Relaxed structures from a DFT study of these cases:
- (1,3-cyclohexadiene)(p-cymene)ruthenium adsorbed on a full inhibitor layer of acetic acid (bound by AcOH + OH* → C2H3O2* + H2O; 3.4 per nm²) on amorphous SiO2 with 4.1 OH per nm²
- the reaction O-H* + Ru(cymene)(chd) → O-Ru(chd)(cymene·H)* (Ru(cymene)(chd) = (1,3-cyclohexadiene)(p-cymene)ruthenium) at a full inhibitor layer of acetic acid (bound by AcOH + OH* → C2H3O2* + H2O; 3.4 per nm²) on amorphous SiO2 with 4.1 OH per nm²
- the reaction [C2H3O2]* + Ru(cymene)(chd) → [C2H3O2]Ru(cymene)* + chd (Ru(cymene)(chd) = (1,3-cyclohexadiene)(p-cymene)ruthenium) at a full inhibitor layer of acetic acid (bound by AcOH + OH* → C2H3O2* + H2O; 3.4 per nm²) on amorphous SiO2 with 4.1 OH per nm²
- the reaction O-H* + Ru(cymene)(chd) → O-Ru(cymene)(chd·H)* (Ru(cymene)(chd) = (1,3-cyclohexadiene)(p-cymene)ruthenium) at a full inhibitor layer of acetic acid (bound by AcOH + OH* → C2H3O2* + H2O; 3.4 per nm²) on amorphous SiO2 with 4.1 OH per nm²
- (1,3-cyclohexadiene)(p-cymene)ruthenium adsorbed on a full inhibitor layer of acetic acid (bound by AcOH + OH* → C2H3O2* + H2O; 3.4 per nm²), less one molecule per cell, on amorphous SiO2 with 4.1 OH per nm²
- the reaction O-H* + Ru(cymene)(chd) → O-Ru(cymene)(chd·H)* (Ru(cymene)(chd) = (1,3-cyclohexadiene)(p-cymene)ruthenium) at a full inhibitor layer of acetic acid (bound by AcOH + OH* → C2H3O2* + H2O; 3.4 per nm²), less one molecule per cell, on amorphous SiO2 with 4.1 OH per nm²
- the reaction O-H* + Ru(cymene)(chd) → O-Ru(chd)(cymene·H)* (Ru(cymene)(chd) = (1,3-cyclohexadiene)(p-cymene)ruthenium) at a full inhibitor layer of acetic acid (bound by AcOH + OH* → C2H3O2* + H2O; 3.4 per nm²), less one molecule per cell, on amorphous SiO2 with 4.1 OH per nm²
- the reaction [C2H3O2]* + Ru(cymene)(chd) → [C2H3O2]Ru(cymene)* + chd (Ru(cymene)(chd) = (1,3-cyclohexadiene)(p-cymene)ruthenium) at a full inhibitor layer of acetic acid (bound by AcOH + OH* → C2H3O2* + H2O; 3.4 per nm²), less one molecule per cell, on amorphous SiO2 with 4.1 OH per nm²

They can include metastable forms and reference structures, such as a clean host or a free molecule. Learned potentials proposed many of the starting structures, and made any amorphous part.

A slab (C18H34O64RuSi29), relaxed in r2SCAN+rVV10 with the first 34 atoms held:
146
Lattice="12.0481 0 0 -0.1842 12.0409 0 0 0 30" pbc="T T F"
H 6.495 8.504 6
H 1.397 2.37 6.221
H 5.891 4.253 6.189
H 11.44 11.547 6.235
O 0.269 11.591 6.618
O 0.771 2.226 6.933
O 8.161 3.645 7.092
H 10.633 4.226 7.212
Si 6.606 3.958 7.436
Si 6.571 8.685 7.449
Si 0.771 0.764 7.654
O 7.192 10.182 7.744
H 2.94 4.14 7.884
Si 9.444 3.98 8.027
O 5.941 2.668 8.148
O 7.549 7.546 8.092
O 5.076 8.57 8.086
O 2.237 0.405 8.21
O 6.488 5.182 8.481
O 9.145 0.083 8.704
O 11.695 0.874 8.784
O 9.067 5.368 8.81
O 3.884 10.753 8.875
O 9.703 2.679 8.951
Si 7.654 6.183 8.968
Si 7.948 10.878 9.001
Si 3.326 0.06 9.346
Si 10.2 1.178 9.301
Si 4.285 9.267 9.312
O 8.806 9.659 9.647
O 2.968 8.441 9.835
O 6.863 11.426 10.101
O 5.329 9.28 10.562
O 2.308 11.819 10.685
Si 3.001 4.299 9.326
O 3.008 5.894 9.471
O 4.47 1.163 9.662
Si 5.35 2.522 9.651
O 4.365 3.745 9.989
O 1.787 3.586 10.129
O 7.322 6.461 10.521
Si 2.842 7.025 10.581
O 6.551 2.666 10.729
O 10.352 1.112 10.905
Si 9.191 9.5 11.224
O 1.402 6.784 11.292
O 10.661 10.059 11.517
O 11.744 3.29 11.574
O 4.128 7.04 11.591
Si 1.313 3.32 11.659
O 9.021 7.983 11.743
Si 7.103 11.508 11.712
O 9.051 3.196 11.751
Si 10.459 2.378 11.927
Si 7.603 2.478 11.937
Si 4.986 8.396 11.921
O 7.926 0.902 12.006
Si 7.696 7.075 11.959
Si 2.009 0.3 12.131
O 8.159 10.371 12.101
O 1.982 1.932 12.206
O 0.324 11.839 12.362
O 6.417 7.926 12.526
O 1.756 4.582 12.607
Si 1.215 6.114 12.771
Si 11.399 10.655 12.827
O 5.88 11.333 12.768
O 4.033 9.255 12.904
O 8.053 5.913 13.015
O 2.758 11.616 13.246
O 10.729 1.836 13.412
O 7 2.873 13.388
O 11.751 6.076 13.395
O 0.202 9.392 13.376
O 1.947 7.258 13.682
H 5.465 4.972 13.903
O 10.378 11.304 13.921
Si 3.368 10.291 13.961
Si 1.137 8.507 14.352
Si 5.88 11.442 14.409
Si 10.193 0.76 14.49
Si 8.614 5.62 14.498
H 5 6.554 14.509
O 9.294 4.187 14.616
O 8.605 1.052 14.665
Si 7.295 2.002 14.747
C 5.125 5.506 14.794
O 6.076 0.934 14.865
Si 11.314 6.494 14.913
O 9.718 6.752 14.944
O 2.273 9.521 14.888
O 7.167 10.549 14.95
O 4.532 10.767 14.963
H 4.178 5.102 15.142
O 1.697 5.023 15.429
O 0.094 7.813 15.401
H 9.419 3.759 15.54
O 7.376 5.87 15.564
C 6.164 5.413 15.847
H 8.891 8.936 15.829
O 10.855 0.934 15.95
O 7.215 3.008 15.993
O 11.603 5.285 16.018
C 0.766 4.686 16.12
H 9.68 10.459 16.196
C 7.575 10.582 16.243
H 10.313 1.586 16.467
C 8.837 9.819 16.465
H 0.169 2.772 16.773
O 9.33 2.953 16.885
H 6.439 7.95 16.923
O 5.917 5.009 16.981
C 0.793 3.595 17.13
O 6.971 11.189 17.094
C 8.064 3.089 17.166
H 1.813 3.248 17.267
H 8.475 7.261 17.54
H 8.93 9.564 17.518
H 5.235 9.045 17.591
H 4.974 7.294 17.667
C 5.724 8.082 17.738
H 6.688 1.574 17.886
H 10.166 5.489 17.916
H 0.367 3.938 18.072
C 7.372 2.326 18.281
Ru 7.429 4.658 18.417
C 8.377 6.619 18.404
C 9.35 5.615 18.62
H 6.623 2.988 18.872
H 8.067 1.902 18.998
H 10.435 3.104 19
C 6.401 8.052 19.112
H 7.081 8.915 19.149
C 7.294 6.845 19.326
C 9.192 4.697 19.691
C 10.177 3.598 19.938
H 4.797 9.158 20.021
H 4.639 7.412 20.205
C 5.355 8.238 20.204
H 11.089 4.002 20.386
C 7.138 5.958 20.389
C 8.011 4.829 20.477
H 9.774 2.855 20.627
H 6.319 6.058 21.085
H 7.816 4.077 21.235
H 5.804 8.308 21.196
